Relaxed structures from a DFT study of Sb on Si's site at the coherent twin boundary on (111) in Si (Fd-3m)

They can include metastable forms, forms that only their symmetry keeps from distorting, and reference structures, such as a clean host or a free molecule. Many lattices were held, and may come from another functional. Learned potentials proposed many of the starting structures, and made any amorphous part.

A periodic cell with the fault and a point defect at one site (1 Sb and 287 Si atoms), relaxed in r2SCAN:
288
Lattice="11.54 -6.6626 0 0 13.3252 0 0 0 37.7229" pbc="T T T"
Si 5.764 -3.328 2.329
Si 9.616 -3.33 2.334
Si 0 0 2.339
Si 3.848 0 2.334
Si 7.693 0 2.335
Si 1.924 3.332 2.334
Si 5.775 3.335 2.329
Si 9.616 3.33 2.335
Si 0 6.657 2.329
Si 3.846 6.663 2.336
Si 7.692 6.663 2.334
Si 1.924 9.993 2.334
Si 7.687 -4.438 3.106
Si 1.924 -1.11 3.119
Si 5.77 -1.109 3.118
Si 9.616 -1.111 3.118
Si 0 2.222 3.119
Si 3.853 2.225 3.105
Si 7.694 2.221 3.118
Si 1.924 5.552 3.118
Si 5.77 5.553 3.118
Si 9.616 5.552 3.119
Si 0 8.876 3.106
Si 3.846 8.884 3.118
Si 7.676 -4.431 5.456
Si 1.932 -1.116 5.476
Si 5.772 -1.109 5.473
Si 9.615 -1.11 5.474
Si 0 2.231 5.476
Si 3.864 2.231 5.456
Si 7.694 2.219 5.473
Si 9.607 5.546 5.476
Si 1.925 5.553 5.473
Si 5.768 5.554 5.474
Si 0 8.863 5.456
Si 3.846 8.881 5.473
Si 9.601 -5.544 6.217
Si 1.939 1.119 6.217
Si 0 11.086 6.217
Si 3.854 -2.225 6.259
Si 7.692 -2.218 6.258
Si 5.772 1.11 6.258
Si 9.615 1.108 6.259
Si 0 4.449 6.259
Si 3.847 4.444 6.258
Si 7.685 4.438 6.259
Si 1.925 7.771 6.258
Si 5.767 7.773 6.259
Si 9.447 -5.455 8.555
Si 3.85 -2.223 8.611
Si 7.674 -2.205 8.613
Si 5.793 1.119 8.613
Si 9.612 1.086 8.613
Si 2.092 1.207 8.555
Si 0 4.446 8.611
Si 7.689 4.439 8.611
Si 3.865 4.458 8.613
Si 1.928 7.748 8.613
Si 5.746 7.782 8.613
Si 0 10.909 8.555
Si 5.769 -3.33 9.41
Si 9.6 -3.284 9.415
Sb 0 0 9.407
Si 3.896 -0.01 9.415
Si 7.693 0 9.411
Si 5.77 3.332 9.409
Si 9.583 3.293 9.415
Si 1.939 3.378 9.415
Si 0 6.661 9.41
Si 3.846 6.662 9.411
Si 7.643 6.653 9.415
Si 1.956 9.956 9.414
Si 5.772 -3.332 11.782
Si 9.615 -3.324 11.787
Si 3.854 -0.003 11.787
Si 7.693 0 11.783
Si 1.924 3.339 11.787
Si 5.767 3.33 11.782
Si 9.609 3.326 11.787
Si 0 6.665 11.782
Si 3.846 6.663 11.783
Si 7.685 6.659 11.787
Si 1.93 9.989 11.787
Si 0 0 11.984
Si 9.583 -5.534 12.6
Si 3.851 -2.223 12.572
Si 7.69 -2.218 12.573
Si 1.957 1.129 12.6
Si 5.774 1.112 12.574
Si 9.616 1.106 12.573
Si 0 4.446 12.572
Si 3.849 4.445 12.573
Si 7.689 4.439 12.572
Si 1.923 7.769 12.573
Si 5.765 7.775 12.573
Si -0.001 11.065 12.6
Si 3.849 -2.222 14.926
Si 7.693 -2.221 14.928
Si 5.771 1.11 14.928
Si 9.616 1.109 14.928
Si 0 4.444 14.926
Si 3.847 4.442 14.928
Si 7.691 4.44 14.926
Si 1.923 7.772 14.928
Si 5.769 7.773 14.928
Si 9.606 -5.546 14.95
Si 1.934 1.116 14.95
Si 0 11.092 14.95
Si 7.683 -4.436 15.723
Si 1.927 -1.113 15.712
Si 5.77 -1.11 15.71
Si 9.616 -1.111 15.71
Si 0 2.224 15.712
Si 3.857 2.226 15.722
Si 7.693 2.22 15.71
Si 9.613 5.55 15.712
Si 1.924 5.552 15.71
Si 5.769 5.553 15.71
Si 0 8.871 15.722
Si 3.846 8.883 15.71
Si 7.69 -4.44 18.075
Si 1.924 -1.111 18.067
Si 5.77 -1.111 18.066
Si 9.616 -1.111 18.066
Si 0 2.222 18.067
Si 3.85 2.223 18.074
Si 7.693 2.221 18.066
Si 1.923 5.552 18.066
Si 5.77 5.552 18.066
Si 9.616 5.552 18.067
Si 0 8.88 18.074
Si 3.847 8.884 18.066
Si 0 0 18.848
Si 7.693 0 18.849
Si 3.846 6.662 18.849
Si 5.767 -3.33 18.854
Si 9.616 -3.33 18.851
Si 3.848 0 18.851
Si 1.923 3.332 18.851
Si 5.772 3.333 18.854
Si 9.616 3.33 18.851
Si 0 6.659 18.854
Si 7.692 6.662 18.851
Si 1.924 9.993 18.851
Si 5.769 -3.331 21.208
Si 9.617 -3.331 21.206
Si 0 0 21.204
Si 3.846 0 21.206
Si 7.693 0 21.205
Si 1.923 3.332 21.206
Si 5.771 3.332 21.208
Si 9.616 3.332 21.206
Si 0 6.662 21.208
Si 3.847 6.663 21.205
Si 7.693 6.662 21.206
Si 1.924 9.994 21.206
Si 9.617 -5.552 21.989
Si 3.846 -2.221 21.991
Si 7.693 -2.22 21.989
Si 1.923 1.11 21.989
Si 5.77 1.11 21.989
Si 9.616 1.111 21.989
Si 0 4.441 21.991
Si 3.846 4.442 21.989
Si 7.694 4.442 21.991
Si 1.924 7.773 21.989
Si 5.77 7.773 21.989
Si 0 11.105 21.989
Si 9.617 -5.552 24.344
Si 3.846 -2.22 24.346
Si 7.694 -2.22 24.344
Si 1.923 1.111 24.344
Si 5.77 1.111 24.344
Si 9.616 1.111 24.344
Si 0 4.442 24.346
Si 3.846 4.442 24.344
Si 7.694 4.442 24.346
Si 1.923 7.774 24.344
Si 5.77 7.773 24.344
Si 0 11.105 24.344
Si 7.694 -4.442 25.127
Si 1.923 -1.11 25.128
Si 5.77 -1.11 25.128
Si 9.617 -1.11 25.128
Si 0 2.221 25.128
Si 3.846 2.221 25.127
Si 7.693 2.221 25.128
Si 1.923 5.553 25.128
Si 5.77 5.552 25.128
Si 9.617 5.553 25.128
Si 0 8.884 25.127
Si 3.847 8.884 25.128
Si 7.694 -4.441 27.48
Si 1.923 -1.11 27.48
Si 5.77 -1.11 27.481
Si 9.617 -1.11 27.481
Si 0 2.221 27.481
Si 3.846 2.221 27.48
Si 7.693 2.222 27.481
Si 1.923 5.553 27.481
Si 5.77 5.552 27.481
Si 9.617 5.553 27.481
Si 0 8.884 27.48
Si 3.847 8.884 27.481
Si 5.77 -3.331 28.268
Si 9.617 -3.331 28.267
Si 0 0.001 28.267
Si 3.847 0 28.267
Si 7.693 0.001 28.267
Si 1.923 3.332 28.267
Si 5.769 3.332 28.268
Si 9.617 3.332 28.267
Si 0 6.664 28.268
Si 3.847 6.663 28.267
Si 7.693 6.663 28.267
Si 1.924 9.994 28.267
Si 5.771 -3.331 30.641
Si 9.617 -3.33 30.641
Si 0 0.001 30.64
Si 3.847 0 30.641
Si 7.693 0.001 30.641
Si 1.923 3.332 30.641
Si 5.77 3.332 30.641
Si 9.617 3.332 30.641
Si 0 6.664 30.641
Si 3.847 6.663 30.641
Si 7.693 6.663 30.641
Si 1.924 9.994 30.641
Si 7.694 -4.441 31.428
Si 1.923 -1.11 31.427
Si 5.77 -1.11 31.427
Si 9.617 -1.109 31.428
Si 0 2.221 31.427
Si 3.846 2.221 31.428
Si 7.693 2.221 31.427
Si 1.923 5.553 31.427
Si 5.77 5.553 31.427
Si 9.617 5.553 31.427
Si 0 8.885 31.428
Si 3.847 8.884 31.427
Si 7.694 -4.441 33.781
Si 1.923 -1.11 33.78
Si 5.77 -1.11 33.78
Si 9.617 -1.109 33.781
Si 0 2.221 33.78
Si 3.846 2.221 33.781
Si 7.693 2.221 33.78
Si 1.923 5.553 33.781
Si 5.77 5.552 33.78
Si 9.617 5.553 33.78
Si 0 8.885 33.781
Si 3.847 8.884 33.78
Si 9.617 -5.552 34.564
Si 3.846 -2.22 34.562
Si 7.694 -2.22 34.564
Si 1.923 1.111 34.564
Si 5.77 1.111 34.564
Si 9.616 1.112 34.564
Si 0 4.442 34.562
Si 3.846 4.442 34.564
Si 7.694 4.443 34.562
Si 1.923 7.774 34.564
Si 5.77 7.773 34.564
Si 0 11.106 34.564
Si 9.617 -5.552 36.919
Si 3.846 -2.22 36.916
Si 7.694 -2.22 36.919
Si 1.923 1.111 36.919
Si 5.77 1.11 36.919
Si 9.616 1.111 36.919
Si 0 4.441 36.916
Si 3.846 4.442 36.919
Si 7.694 4.443 36.916
Si 1.924 7.774 36.919
Si 5.77 7.773 36.919
Si 0 11.105 36.92
Si 5.768 -3.33 37.698
Si 9.617 -3.331 37.702
Si 0 0 37.705
Si 3.846 0 37.702
Si 7.693 0 37.703
Si 1.922 3.332 37.702
Si 5.772 3.333 37.698
Si 9.616 3.333 37.702
Si 0 6.661 37.698
Si 3.847 6.663 37.703
Si 7.694 6.662 37.702
Si 1.924 9.995 37.702

A periodic cell with the fault and a point defect at one site (1 Sb and 287 Si atoms), relaxed in r2SCAN:
288
Lattice="11.54 -6.6626 0 0 13.3252 0 0 0 37.7229" pbc="T T T"
Si 5.77 -3.332 2.335
Si 9.606 -3.325 2.322
Si 3.85 -0.002 2.334
Si 7.694 0 2.335
Si 1.923 3.335 2.334
Si 5.781 3.338 2.322
Si 9.617 3.331 2.335
Si -0.001 6.663 2.335
Si 3.847 6.663 2.335
Si 7.693 6.663 2.335
Si 11.536 6.661 2.334
Si 1.923 9.981 2.322
Si 7.692 -4.442 3.119
Si 11.528 -4.435 3.096
Si 5.773 -1.112 3.119
Si 9.616 -1.11 3.119
Si 3.858 2.228 3.095
Si 7.694 2.221 3.119
Si 1.923 5.555 3.119
Si 5.771 5.553 3.119
Si 9.614 5.55 3.119
Si 0 8.882 3.119
Si 3.847 8.883 3.118
Si 1.923 12.201 3.095
Si 11.505 -4.422 5.447
Si 3.881 2.241 5.446
Si 1.923 12.175 5.446
Si 7.69 -4.441 5.474
Si 5.777 -1.114 5.475
Si 9.615 -1.108 5.474
Si 7.696 2.222 5.474
Si 11.539 2.218 5.474
Si 9.609 5.548 5.475
Si 1.923 5.56 5.474
Si 5.772 5.555 5.474
Si 3.847 8.881 5.474
Si 1.923 1.11 6.056
Si 3.856 -2.224 6.258
Si 7.698 -2.223 6.264
Si 5.777 1.104 6.258
Si 9.616 1.111 6.261
Si 7.688 4.439 6.264
Si 11.53 4.438 6.258
Si 0.002 4.452 6.258
Si 3.845 4.452 6.258
Si 1.923 7.778 6.264
Si 5.77 7.773 6.261
Si 9.609 7.767 6.258
Si 7.694 -2.221 8.619
Si 11.506 -2.185 8.613
Sb 1.923 1.111 8.618
Si 5.817 1.121 8.612
Si 9.616 1.11 8.615
Si 7.692 4.442 8.619
Si 11.525 4.395 8.612
Si 3.879 4.478 8.612
Si 1.923 7.774 8.619
Si 5.769 7.773 8.614
Si 9.568 7.784 8.613
Si 3.861 11.058 8.612
Si 9.613 -3.329 9.419
Si 7.715 -0.006 9.412
Si 11.534 0.023 9.413
Si 5.773 3.333 9.419
Si 9.599 3.315 9.412
Si 3.852 6.685 9.413
Si 7.67 6.656 9.412
Si 1.923 9.99 9.419
Si 5.787 9.978 9.412
Si 4.015 -0.098 9.474
Si 1.923 3.527 9.475
Si 11.37 6.565 9.475
Si 9.616 -3.331 11.791
Si 3.868 -0.012 11.827
Si 7.697 -0.001 11.786
Si 11.538 0.005 11.786
Si 5.77 3.332 11.791
Si 9.613 3.328 11.785
Si 1.923 3.356 11.827
Si 3.848 6.667 11.786
Si 7.688 6.662 11.786
Si 11.518 6.65 11.827
Si 1.923 9.994 11.791
Si 5.773 9.991 11.786
Si 7.692 -2.22 12.574
Si 11.528 -2.21 12.587
Si 1.923 1.11 12.553
Si 5.785 1.115 12.587
Si 9.616 1.111 12.575
Si 7.694 4.443 12.574
Si 11.536 4.426 12.587
Si 3.858 4.453 12.587
Si 1.923 7.772 12.574
Si 5.77 7.773 12.575
Si 9.601 7.778 12.587
Si 3.85 11.089 12.586
Si 7.693 -2.221 14.928
Si 11.535 -2.216 14.937
Si 1.923 1.111 14.917
Si 5.775 1.112 14.937
Si 9.616 1.111 14.929
Si 3.85 4.446 14.937
Si 7.693 4.442 14.928
Si 11.538 4.436 14.937
Si 1.923 7.773 14.928
Si 5.77 7.773 14.929
Si 9.611 7.775 14.937
Si 3.848 11.099 14.937
Si 7.689 -4.439 15.716
Si 1.923 -1.11 15.706
Si 5.771 -1.111 15.713
Si 9.612 -1.108 15.716
Si 0 2.221 15.707
Si 3.846 2.221 15.707
Si 7.697 2.223 15.716
Si 1.923 5.554 15.713
Si 5.774 5.555 15.716
Si 9.615 5.552 15.713
Si -0.001 8.879 15.716
Si 3.846 8.879 15.716
Si 7.692 -4.441 18.069
Si 1.923 -1.108 18.063
Si 5.77 -1.11 18.067
Si 9.615 -1.109 18.069
Si 0.001 2.22 18.063
Si 3.845 2.22 18.063
Si 7.694 2.222 18.07
Si 1.923 5.553 18.067
Si 5.771 5.553 18.069
Si 9.616 5.552 18.067
Si 0 8.883 18.069
Si 3.846 8.883 18.069
Si 9.617 -3.331 18.849
Si 0 0 18.849
Si 3.846 0 18.849
Si 1.923 3.332 18.849
Si 5.769 3.331 18.849
Si 1.923 9.995 18.848
Si 5.769 -3.331 18.852
Si 7.692 0.001 18.852
Si 9.617 3.332 18.852
Si 0 6.662 18.852
Si 3.846 6.663 18.852
Si 7.694 6.663 18.852
Si 5.77 -3.331 21.206
Si 9.618 -3.332 21.204
Si 0 0.001 21.204
Si 3.846 0.001 21.204
Si 7.693 0 21.207
Si 1.923 3.331 21.204
Si 5.768 3.331 21.204
Si 9.617 3.332 21.206
Si 0 6.663 21.206
Si 3.846 6.663 21.206
Si 7.693 6.663 21.206
Si 1.923 9.996 21.204
Si 9.617 -5.552 21.989
Si 3.846 -2.22 21.989
Si 7.694 -2.221 21.988
Si 1.923 1.111 21.989
Si 5.769 1.111 21.989
Si 9.616 1.111 21.989
Si 0 4.442 21.989
Si 3.846 4.442 21.989
Si 7.692 4.441 21.988
Si 1.923 7.775 21.988
Si 5.77 7.773 21.989
Si 0 11.105 21.989
Si 9.617 -5.552 24.344
Si 3.847 -2.22 24.344
Si 7.694 -2.221 24.343
Si 1.924 1.111 24.344
Si 5.77 1.11 24.344
Si 9.617 1.11 24.344
Si 0.001 4.441 24.344
Si 3.846 4.441 24.344
Si 7.693 4.441 24.343
Si 1.923 7.774 24.343
Si 5.77 7.773 24.344
Si 0 11.105 24.344
Si 7.694 -4.442 25.126
Si 1.923 -1.11 25.127
Si 5.771 -1.111 25.126
Si 9.617 -1.11 25.127
Si 0 2.221 25.127
Si 3.847 2.221 25.128
Si 7.693 2.221 25.127
Si 1.923 5.553 25.127
Si 5.77 5.552 25.127
Si 9.616 5.552 25.126
Si 0 8.884 25.126
Si 3.847 8.884 25.126
Si 7.694 -4.442 27.479
Si 1.924 -1.11 27.48
Si 5.77 -1.111 27.479
Si 9.618 -1.111 27.479
Si 0.001 2.22 27.48
Si 3.847 2.221 27.48
Si 7.693 2.221 27.479
Si 1.924 5.552 27.479
Si 5.77 5.552 27.479
Si 9.617 5.552 27.479
Si 0.001 8.884 27.479
Si 3.847 8.884 27.479
Si 5.771 -3.332 28.266
Si 9.617 -3.332 28.267
Si 0 0 28.267
Si 3.847 0 28.267
Si 7.694 0 28.266
Si 1.924 3.331 28.267
Si 5.77 3.331 28.267
Si 9.617 3.331 28.266
Si 0 6.663 28.266
Si 3.847 6.663 28.266
Si 7.693 6.662 28.266
Si 1.924 9.994 28.267
Si 5.771 -3.332 30.64
Si 9.618 -3.332 30.64
Si 0.001 0 30.64
Si 3.847 0 30.64
Si 7.694 -0.001 30.639
Si 1.924 3.331 30.64
Si 5.77 3.331 30.641
Si 9.616 3.331 30.639
Si 0.001 6.663 30.64
Si 3.847 6.663 30.639
Si 7.693 6.662 30.639
Si 1.924 9.994 30.64
Si 7.694 -4.443 31.426
Si 1.924 -1.11 31.428
Si 5.771 -1.111 31.425
Si 9.618 -1.111 31.426
Si 0.001 2.22 31.428
Si 3.847 2.22 31.428
Si 7.694 2.22 31.426
Si 1.924 5.552 31.425
Si 5.77 5.552 31.426
Si 9.617 5.552 31.425
Si 0 8.884 31.426
Si 3.847 8.884 31.426
Si 7.694 -4.442 33.779
Si 1.924 -1.11 33.781
Si 5.77 -1.11 33.778
Si 9.617 -1.111 33.779
Si 0.001 2.22 33.781
Si 3.847 2.221 33.781
Si 7.694 2.22 33.779
Si 1.924 5.551 33.778
Si 5.77 5.552 33.779
Si 9.617 5.552 33.777
Si 0 8.883 33.779
Si 3.847 8.883 33.779
Si 9.617 -5.553 34.562
Si 3.848 -2.221 34.562
Si 7.693 -2.221 34.56
Si 1.924 1.11 34.566
Si 5.77 1.11 34.563
Si 9.617 1.11 34.563
Si 0.001 4.442 34.563
Si 3.847 4.442 34.563
Si 7.695 4.442 34.56
Si 1.924 7.772 34.56
Si 5.77 7.773 34.563
Si 0 11.104 34.562
Si 9.616 -5.553 36.917
Si 3.847 -2.222 36.917
Si 7.691 -2.219 36.914
Si 1.923 1.11 36.921
Si 5.771 1.11 36.917
Si 9.617 1.11 36.918
Si 0 4.443 36.917
Si 3.847 4.443 36.917
Si 7.696 4.443 36.914
Si 1.923 7.77 36.914
Si 5.77 7.773 36.918
Si -0.001 11.103 36.917
Si 5.77 -3.332 37.702
Si 9.613 -3.329 37.693
Si 3.848 -0.001 37.702
Si 7.694 0 37.702
Si 1.923 3.333 37.702
Si 5.774 3.333 37.693
Si 9.617 3.331 37.702
Si 0 6.663 37.702
Si 3.847 6.663 37.702
Si 7.693 6.662 37.702
Si 11.539 6.662 37.701
Si 1.923 9.99 37.693

A periodic cell with the fault and a point defect at one site (1 Sb and 287 Si atoms), relaxed in r2SCAN:
288
Lattice="11.54 -6.6626 0 0 13.3252 0 0 0 37.7229" pbc="T T T"
Si 9.598 -3.32 2.315
Si 3.856 -0.005 2.334
Si 7.695 0.001 2.333
Si 11.538 0.001 2.333
Si 1.923 3.342 2.335
Si 5.788 3.342 2.315
Si 9.617 3.329 2.333
Si 3.849 6.664 2.333
Si 7.692 6.664 2.333
Si 11.531 6.658 2.335
Si 1.923 9.973 2.315
Si 5.77 9.992 2.333
Si 11.523 -4.432 3.075
Si 5.777 -1.114 3.119
Si 9.616 -1.108 3.119
Si 3.863 2.23 3.075
Si 7.696 2.22 3.119
Si 11.538 2.219 3.119
Si 9.61 5.548 3.119
Si 1.924 5.561 3.119
Si 5.771 5.555 3.119
Si 3.848 8.882 3.119
Si 7.691 8.883 3.119
Si 1.924 12.196 3.075
Si 11.372 -4.344 5.413
Si 4.014 2.319 5.413
Si 1.923 12.022 5.413
Si 5.775 -1.112 5.473
Si 9.599 -1.095 5.475
Si 7.715 2.229 5.475
Si 11.536 2.199 5.475
Si 1.923 5.558 5.473
Si 5.788 5.568 5.475
Si 9.612 5.55 5.473
Si 3.851 8.862 5.475
Si 7.672 8.892 5.475
Si 7.693 -2.22 6.268
Si 11.526 -2.174 6.274
Sb 1.923 1.111 6.262
Si 5.817 1.101 6.274
Si 9.617 1.111 6.268
Si 7.694 4.442 6.268
Si 11.507 4.407 6.274
Si 3.861 4.489 6.274
Si 1.923 7.773 6.268
Si 5.77 7.774 6.268
Si 9.57 7.763 6.274
Si 3.879 11.069 6.274
Si 9.609 -5.544 8.628
Si 7.689 -2.218 8.622
Si 11.53 -2.217 8.628
Si 5.777 1.119 8.628
Si 9.617 1.111 8.621
Si 3.856 4.445 8.628
Si 7.697 4.445 8.622
Si 1.923 7.77 8.622
Si 5.77 7.774 8.621
Si 0.003 11.096 8.628
Si 3.844 11.096 8.628
Si 1.923 1.112 8.82
Si 5.772 -3.333 9.412
Si 9.61 -3.327 9.415
Si 3.88 -0.018 9.44
Si 7.697 0.001 9.412
Si 11.538 0.004 9.412
Si 5.776 3.336 9.415
Si 9.615 3.329 9.412
Si 1.923 3.371 9.44
Si 11.507 6.644 9.44
Si 3.848 6.667 9.412
Si 7.69 6.663 9.412
Si 1.923 9.987 9.415
Si 5.772 -3.332 11.785
Si 9.617 -3.331 11.789
Si 3.857 -0.005 11.809
Si 7.695 0 11.785
Si 1.923 3.345 11.81
Si 5.77 3.332 11.789
Si 9.615 3.331 11.785
Si 0 6.666 11.786
Si 3.847 6.666 11.785
Si 7.691 6.662 11.785
Si 11.529 6.657 11.809
Si 1.923 9.995 11.789
Si 7.693 -2.22 12.572
Si 11.534 -2.214 12.58
Si 1.923 1.112 12.57
Si 5.778 1.113 12.58
Si 9.617 1.111 12.572
Si 3.853 4.449 12.58
Si 7.693 4.442 12.572
Si 11.538 4.435 12.58
Si 1.923 7.774 12.573
Si 5.77 7.774 12.571
Si 9.608 7.776 12.58
Si 3.849 11.097 12.58
Si 9.614 -5.551 14.932
Si 7.693 -2.22 14.927
Si 11.538 -2.218 14.932
Si 1.923 1.111 14.926
Si 5.773 1.112 14.932
Si 9.617 1.111 14.926
Si 3.849 4.444 14.932
Si 7.693 4.442 14.927
Si 1.923 7.774 14.927
Si 5.77 7.774 14.926
Si -0.001 11.102 14.932
Si 3.847 11.102 14.932
Si 7.691 -4.44 15.712
Si 1.923 -1.11 15.71
Si 5.771 -1.11 15.711
Si 9.614 -1.109 15.712
Si 0 2.222 15.71
Si 3.847 2.222 15.71
Si 7.695 2.223 15.712
Si 1.923 5.554 15.711
Si 5.772 5.554 15.712
Si 9.616 5.552 15.711
Si 0 8.882 15.712
Si 3.847 8.882 15.712
Si 7.693 -4.441 18.066
Si 1.923 -1.11 18.065
Si 5.77 -1.11 18.066
Si 9.616 -1.11 18.066
Si 0 2.221 18.065
Si 3.846 2.221 18.065
Si 7.694 2.221 18.066
Si 1.923 5.552 18.066
Si 5.771 5.553 18.066
Si 9.617 5.552 18.066
Si 0 8.882 18.066
Si 3.847 8.883 18.066
Si 5.769 -3.331 18.85
Si 9.617 -3.331 18.849
Si 0 0 18.849
Si 3.847 0 18.849
Si 7.693 0 18.85
Si 1.923 3.331 18.849
Si 5.77 3.331 18.849
Si 9.617 3.331 18.85
Si 0 6.662 18.85
Si 3.847 6.662 18.85
Si 7.694 6.663 18.85
Si 1.923 9.994 18.849
Si 5.77 -3.332 21.205
Si 9.617 -3.332 21.204
Si 0 -0.001 21.204
Si 3.846 -0.001 21.204
Si 7.693 -0.001 21.205
Si 1.923 3.331 21.204
Si 5.77 3.33 21.204
Si 9.617 3.331 21.205
Si 0 6.662 21.205
Si 3.847 6.662 21.205
Si 7.693 6.662 21.205
Si 1.923 9.994 21.204
Si 9.617 -5.553 21.988
Si 3.847 -2.221 21.988
Si 7.693 -2.222 21.988
Si 1.923 1.11 21.989
Si 5.77 1.11 21.988
Si 9.617 1.11 21.988
Si 0 4.441 21.988
Si 3.847 4.441 21.988
Si 7.693 4.441 21.988
Si 1.923 7.773 21.988
Si 5.77 7.772 21.988
Si 0 11.104 21.988
Si 9.617 -5.554 24.343
Si 3.847 -2.222 24.343
Si 7.694 -2.222 24.343
Si 1.923 1.109 24.343
Si 5.77 1.109 24.343
Si 9.616 1.109 24.343
Si 0 4.44 24.343
Si 3.846 4.44 24.343
Si 7.693 4.44 24.343
Si 1.923 7.772 24.343
Si 5.77 7.772 24.343
Si 0 11.103 24.343
Si 7.693 -4.443 25.126
Si 5.77 -1.112 25.126
Si 9.617 -1.112 25.126
Si 0 2.22 25.127
Si 3.847 2.22 25.126
Si 7.693 2.22 25.126
Si 1.923 5.552 25.126
Si 5.77 5.551 25.126
Si 9.616 5.551 25.126
Si 0 8.883 25.126
Si 3.846 8.883 25.126
Si 1.923 12.213 25.126
Si 5.77 -1.112 27.479
Si 9.617 -1.112 27.479
Si 0 2.219 27.479
Si 3.846 2.219 27.479
Si 7.692 2.219 27.479
Si 1.923 5.551 27.479
Si 5.769 5.55 27.479
Si 9.616 5.551 27.479
Si 0 8.882 27.479
Si 3.847 8.883 27.479
Si 7.694 8.882 27.479
Si 1.923 12.214 27.479
Si 9.617 -3.333 28.267
Si 3.847 -0.002 28.266
Si 7.694 -0.002 28.266
Si 1.923 3.33 28.266
Si 5.769 3.33 28.267
Si 9.616 3.329 28.266
Si 0 6.662 28.266
Si 3.846 6.662 28.265
Si 7.693 6.661 28.266
Si 1.923 9.993 28.266
Si 5.77 9.992 28.266
Si 0 13.324 28.266
Si 9.617 -3.333 30.64
Si 3.846 -0.002 30.639
Si 7.694 -0.002 30.639
Si 1.923 3.329 30.639
Si 5.769 3.329 30.64
Si 9.616 3.329 30.639
Si 0 6.662 30.639
Si 3.846 6.662 30.639
Si 7.693 6.66 30.639
Si 1.923 9.993 30.64
Si 5.771 9.992 30.639
Si 0 13.324 30.639
Si 1.923 -1.111 31.427
Si 5.769 -1.112 31.424
Si 9.617 -1.112 31.426
Si 0.001 2.219 31.427
Si 3.846 2.219 31.427
Si 7.693 2.219 31.426
Si 1.923 5.55 31.424
Si 5.769 5.551 31.426
Si 9.617 5.551 31.424
Si -0.001 8.883 31.426
Si 3.847 8.883 31.426
Si 7.694 8.881 31.426
Si 1.923 -1.111 33.78
Si 5.769 -1.111 33.776
Si 9.617 -1.111 33.779
Si 0 2.219 33.78
Si 3.846 2.219 33.78
Si 7.693 2.219 33.779
Si 1.923 5.55 33.776
Si 5.77 5.551 33.779
Si 9.618 5.552 33.776
Si 0 8.882 33.779
Si 3.847 8.883 33.779
Si 7.693 8.882 33.779
Si 3.847 -2.221 34.562
Si 7.691 -2.221 34.557
Si 1.923 1.109 34.565
Si 5.77 1.108 34.562
Si 9.617 1.109 34.563
Si 0.001 4.441 34.562
Si 3.846 4.441 34.562
Si 7.695 4.442 34.557
Si 1.923 7.77 34.557
Si 5.77 7.772 34.562
Si 9.617 7.771 34.562
Si -0.001 11.104 34.562
Si 9.616 -5.552 36.917
Si 7.688 -2.218 36.91
Si 1.923 1.11 36.921
Si 5.771 1.11 36.917
Si 9.617 1.11 36.918
Si -0.001 4.442 36.917
Si 3.848 4.443 36.916
Si 7.699 4.445 36.911
Si 1.923 7.766 36.91
Si 5.77 7.773 36.917
Si -0.001 11.103 36.917
Si 3.847 11.103 36.916
Si 5.77 -3.332 37.701
Si 9.61 -3.328 37.687
Si 3.848 -0.001 37.7
Si 7.693 0 37.701
Si 1.923 3.332 37.7
Si 5.777 3.335 37.687
Si 9.617 3.33 37.701
Si 0 6.662 37.701
Si 3.847 6.662 37.701
Si 7.693 6.663 37.701
Si 1.923 9.985 37.687
Si -0.001 13.324 37.701
